Relaxed structures from a DFT study of O on C's site in SiC (P63mc)

They can include metastable forms and reference structures, such as a clean host or a free molecule. Learned potentials proposed many of the starting structures, and made any amorphous part.

A periodic cell (C199OSi200), relaxed in r2SCAN:
400
Lattice="15.3894 0 0 -7.6947 13.3276 0 0 0 20.1543" pbc="T T T"
Si 9.229 0.002 0.001
Si 12.306 0.003 -0.001
Si 7.691 2.667 0.001
Si 10.768 2.668 0.001
Si 13.845 2.669 -0.001
Si -0.004 5.335 0.001
Si 3.076 5.333 -0.001
Si 6.154 5.332 0
Si 9.23 5.333 0.001
Si 12.307 5.334 0.001
Si -1.544 8.003 0.004
Si 1.536 7.998 0.002
Si 4.615 7.998 -0.001
Si -0.008 10.663 0.004
Si 3.072 10.663 0.001
C 3.061 0.014 1.868
C 6.156 0.007 1.873
C 9.226 0.001 1.89
C 12.303 0.003 1.888
C 15.378 0.007 1.883
C 1.529 2.674 1.883
C 4.614 2.668 1.887
C 7.69 2.667 1.892
C 10.767 2.669 1.89
C 13.843 2.671 1.888
C -3.083 5.337 1.89
C -0.006 5.339 1.89
C 3.076 5.333 1.888
C 6.154 5.332 1.89
C 9.23 5.334 1.892
C -1.546 8.009 1.9
C 1.535 7.999 1.891
C 4.614 7.997 1.888
C 7.692 7.998 1.887
C 10.767 7.993 1.873
C -3.094 10.672 1.881
C -0.014 10.662 1.9
C 3.068 10.663 1.89
C 6.144 10.666 1.883
C 9.213 10.67 1.868
Si -0.008 1.784 2.516
Si 3.068 1.789 2.509
Si 6.152 1.776 2.522
Si 9.229 1.778 2.522
Si 12.305 1.781 2.52
Si -1.544 4.449 2.52
Si 4.615 4.444 2.52
Si 7.693 4.444 2.523
Si 10.769 4.446 2.522
Si 1.534 4.45 2.518
Si -3.084 7.114 2.522
Si -0.005 7.116 2.524
Si 3.076 7.109 2.52
Si 6.154 7.109 2.52
Si 9.233 7.112 2.522
Si -4.647 9.77 2.478
Si -1.56 9.786 2.533
Si 1.53 9.774 2.524
Si 4.607 9.774 2.518
Si 7.679 9.776 2.509
Si -6.168 12.446 2.505
Si -0.008 12.441 2.522
Si 3.07 12.44 2.52
Si 6.146 12.443 2.516
Si -3.09 12.467 2.478
C -0.009 1.786 4.412
C 3.064 1.798 4.402
C 6.152 1.765 4.424
C 9.23 1.775 4.417
C 12.306 1.78 4.415
C 4.619 4.441 4.415
C 7.698 4.441 4.42
C 10.773 4.447 4.417
C -1.542 4.451 4.416
C 1.534 4.455 4.412
C -3.08 7.118 4.418
C -0.006 7.123 4.418
C 3.08 7.107 4.415
C 6.159 7.107 4.415
C 9.242 7.118 4.424
C -4.671 9.771 4.351
C 1.523 9.772 4.418
C 4.604 9.772 4.412
C 7.67 9.775 4.402
C -6.172 12.449 4.402
C -0.01 12.436 4.418
C 3.069 12.438 4.416
C 6.144 12.442 4.412
C -3.103 12.487 4.351
C -1.6 9.809 4.468
Si -3.195 10.73 4.891
Si 3.054 0.03 5.014
Si 12.301 0.003 5.039
Si 15.374 0.009 5.034
Si 1.528 2.68 5.034
Si 4.615 2.662 5.038
Si 7.691 2.659 5.042
Si 10.768 2.668 5.039
Si 13.843 2.673 5.039
Si -3.079 5.34 5.041
Si -0.004 5.34 5.041
Si 3.081 5.33 5.038
Si 6.159 5.329 5.04
Si 9.237 5.338 5.042
Si -4.605 8.022 5.046
Si 1.542 7.995 5.042
Si 4.619 7.995 5.038
Si 7.697 8 5.038
Si 3.068 10.661 5.041
Si 6.138 10.664 5.034
Si 9.196 10.668 5.014
Si -1.555 13.304 5.046
Si 1.531 13.325 5.041
Si -1.547 8.004 5.056
Si -0.011 10.666 5.056
O -3.577 10.951 6.509
C 12.301 0.002 6.928
C 15.369 0.012 6.924
C 3.031 0.055 6.909
C 4.622 2.645 6.927
C 7.688 2.641 6.931
C 1.529 2.682 6.923
C 10.77 2.667 6.928
C 13.843 2.674 6.928
C -3.071 5.341 6.93
C 0.012 5.324 6.929
C 3.092 5.319 6.927
C 6.167 5.325 6.928
C 9.251 5.349 6.931
C -1.481 7.96 6.933
C 1.573 7.977 6.93
C 4.634 7.99 6.927
C 7.716 8.002 6.927
C -4.536 8.09 6.942
C 0.061 10.63 6.933
C 3.09 10.655 6.929
C 6.137 10.663 6.923
C 9.162 10.675 6.909
C -1.579 13.211 6.942
C 1.534 13.317 6.93
Si -4.758 11.632 7.479
Si 7.669 0.839 7.561
Si 1.51 0.919 7.554
Si 4.612 0.858 7.556
Si 10.763 0.889 7.559
Si 13.835 0.897 7.556
Si 3.084 3.543 7.557
Si 6.158 3.543 7.557
Si -0.003 3.559 7.558
Si 9.234 3.554 7.559
Si 12.306 3.562 7.559
Si -1.522 6.207 7.564
Si 1.555 6.206 7.56
Si 4.628 6.213 7.557
Si 7.705 6.224 7.557
Si 10.803 6.266 7.561
Si 0.045 8.859 7.561
Si 3.098 8.878 7.56
Si 6.168 8.886 7.557
Si 9.258 8.905 7.556
Si 1.559 11.542 7.564
Si 4.612 11.551 7.558
Si 7.654 11.561 7.554
Si -2.894 8.947 7.656
Si -1.5 11.36 7.656
C 1.54 0.885 9.449
C -4.588 11.534 9.376
C 7.698 11.552 9.449
C 4.625 0.878 9.452
C 7.696 0.88 9.455
C 10.772 0.888 9.455
C 13.849 0.889 9.453
C 0.004 3.549 9.455
C 3.083 3.546 9.453
C 6.159 3.549 9.452
C 9.235 3.553 9.454
C 12.312 3.555 9.455
C -1.526 6.211 9.46
C 1.549 6.212 9.456
C 4.624 6.215 9.453
C 7.701 6.219 9.452
C 10.781 6.223 9.455
C -3.056 8.859 9.522
C 0.015 8.876 9.461
C 3.09 8.881 9.456
C 6.165 8.884 9.453
C 9.247 8.883 9.452
C -1.506 11.544 9.522
C 1.553 11.544 9.46
C 4.623 11.55 9.455
Si -0.001 0 10.075
Si 12.312 -0.001 10.077
Si -1.538 2.666 10.077
Si 1.543 2.662 10.077
Si 4.622 2.658 10.074
Si 7.698 2.66 10.074
Si 10.774 2.665 10.077
Si -3.071 5.332 10.079
Si 0.009 5.324 10.081
Si 3.086 5.325 10.077
Si 6.163 5.327 10.075
Si 9.24 5.331 10.074
Si -4.608 7.989 10.092
Si -1.516 7.98 10.104
Si 1.553 7.989 10.082
Si 4.627 7.992 10.077
Si 7.704 7.996 10.074
Si -6.143 10.658 10.055
Si -3.057 10.65 10.082
Si 0.026 10.65 10.104
Si 3.088 10.657 10.081
Si 6.161 10.661 10.077
Si -4.607 13.319 10.055
Si -1.528 13.324 10.092
Si 1.542 13.322 10.079
C -6.146 10.665 11.95
C -4.614 13.318 11.95
C 0.001 -0.001 11.963
C 6.158 0.001 11.978
C 12.313 -0.001 11.966
C -1.537 2.665 11.966
C 1.542 2.662 11.965
C 4.621 2.661 11.964
C 7.698 2.662 11.965
C 10.775 2.664 11.967
C -3.074 5.331 11.969
C 0.007 5.328 11.971
C 3.084 5.327 11.967
C 6.161 5.328 11.965
C 9.238 5.33 11.965
C -4.616 7.994 11.978
C -1.525 7.99 11.985
C 1.548 7.991 11.972
C 4.624 7.993 11.967
C 7.701 7.995 11.964
C -3.08 10.663 11.973
C 0.013 10.654 11.985
C 3.084 10.658 11.971
C 6.16 10.661 11.965
C 1.541 13.324 11.969
Si 0.002 1.776 12.595
Si 3.081 1.771 12.588
Si 6.159 1.776 12.6
Si 9.236 1.775 12.597
Si 12.313 1.776 12.597
Si -1.535 4.442 12.598
Si 1.545 4.439 12.598
Si 4.622 4.439 12.595
Si 7.7 4.44 12.594
Si 10.776 4.442 12.597
Si -3.073 7.106 12.603
Si 0.011 7.103 12.607
Si 3.086 7.104 12.599
Si 6.162 7.106 12.595
Si 9.236 7.106 12.6
Si -4.615 9.773 12.598
Si -1.535 9.771 12.603
Si 1.549 9.767 12.607
Si 4.623 9.771 12.598
Si 7.701 9.774 12.588
Si -6.153 12.438 12.588
Si -3.076 12.438 12.598
Si 0.004 12.436 12.603
Si 3.081 12.436 12.598
Si 6.157 12.438 12.595
C 0 1.777 14.49
C 3.079 1.774 14.486
C 6.158 1.778 14.495
C 9.235 1.776 14.493
C 12.312 1.777 14.492
C -1.537 4.443 14.494
C 1.542 4.441 14.493
C 4.619 4.441 14.491
C 7.697 4.441 14.491
C 10.774 4.442 14.493
C -3.076 7.107 14.497
C 0.005 7.106 14.5
C 3.082 7.106 14.494
C 6.158 7.107 14.491
C 9.234 7.106 14.495
C -4.617 9.773 14.493
C -1.538 9.773 14.497
C 1.543 9.77 14.5
C 4.619 9.772 14.493
C 7.698 9.774 14.486
C -6.155 12.439 14.486
C -3.078 12.44 14.493
C 0.002 12.438 14.497
C 3.079 12.437 14.494
C 6.156 12.439 14.49
Si 0 0 15.11
Si 3.078 0 15.112
Si 6.156 0 15.115
Si 9.235 -0.001 15.117
Si 12.312 0 15.115
Si -1.539 2.666 15.115
Si 1.54 2.664 15.112
Si 4.618 2.665 15.113
Si 7.696 2.666 15.115
Si 10.773 2.665 15.116
Si -3.076 5.33 15.117
Si 0.002 5.33 15.118
Si 3.08 5.33 15.116
Si 6.158 5.33 15.114
Si 9.234 5.33 15.115
Si -4.617 7.996 15.115
Si -1.537 7.996 15.118
Si 1.543 7.994 15.121
Si 4.619 7.995 15.116
Si 7.696 7.996 15.113
Si -6.156 10.663 15.112
Si -3.078 10.662 15.115
Si 0.002 10.661 15.118
Si 3.08 10.661 15.118
Si 6.157 10.662 15.112
C 3.075 0.002 17.001
C 6.155 0.001 17.004
C 9.233 0 17.006
C 12.31 0.001 17.004
C 15.386 0.002 16.999
C -1.541 2.667 17.004
C 1.537 2.667 17.001
C 4.615 2.667 17.002
C 7.694 2.667 17.004
C 10.771 2.666 17.006
C -3.078 5.332 17.006
C -0.001 5.332 17.007
C 3.077 5.332 17.005
C 6.155 5.331 17.003
C 9.232 5.331 17.004
C -4.618 7.997 17.004
C -1.539 7.998 17.007
C 1.539 7.997 17.01
C 4.616 7.997 17.005
C 7.693 7.998 17.002
C -3.08 10.663 17.004
C -0.001 10.662 17.007
C 3.077 10.663 17.007
C 6.154 10.663 17.001
C 9.231 10.664 17.001
Si 1.535 0.891 17.629
Si 4.615 0.89 17.631
Si 7.694 0.89 17.633
Si 10.771 0.89 17.636
Si 13.848 0.89 17.632
Si -0.002 3.556 17.634
Si 3.076 3.555 17.634
Si 6.155 3.555 17.634
Si 9.232 3.555 17.636
Si 12.31 3.555 17.636
Si -1.54 6.222 17.638
Si 1.538 6.22 17.637
Si 4.616 6.22 17.635
Si 7.694 6.22 17.634
Si 10.771 6.219 17.633
Si -3.079 8.886 17.633
Si -0.001 8.886 17.638
Si 3.078 8.886 17.637
Si 6.155 8.886 17.634
Si 9.231 8.886 17.631
Si -4.62 11.553 17.629
Si -1.54 11.551 17.633
Si 1.536 11.551 17.638
Si 4.614 11.552 17.634
Si 7.69 11.553 17.629
C 1.53 0.894 19.522
C 4.613 0.891 19.525
C 7.694 0.892 19.527
C 10.768 0.891 19.531
C 13.844 0.893 19.528
C -0.006 3.559 19.53
C 3.075 3.556 19.529
C 6.153 3.556 19.53
C 9.23 3.556 19.532
C 12.307 3.557 19.531
C -1.543 6.225 19.535
C 1.537 6.221 19.533
C 4.615 6.221 19.531
C 7.692 6.221 19.53
C 10.769 6.219 19.527
C -3.082 8.888 19.528
C -0.003 8.887 19.535
C 3.075 8.886 19.533
C 6.153 8.887 19.529
C 9.229 8.887 19.525
C -4.624 11.555 19.524
C -1.543 11.553 19.528
C 1.532 11.551 19.535
C 4.61 11.553 19.53
C 7.685 11.556 19.522
Si 3.068 0.007 20.139
Si 6.155 0.005 20.144
Si 15.381 0.005 20.147
Si 1.533 2.67 20.149
Si 10.768 7.995 20.144
Si -3.084 10.666 20.145
Si 6.148 10.665 20.149
Si 9.222 10.667 20.139
Si 4.614 2.668 20.151
Si 7.692 7.998 20.151
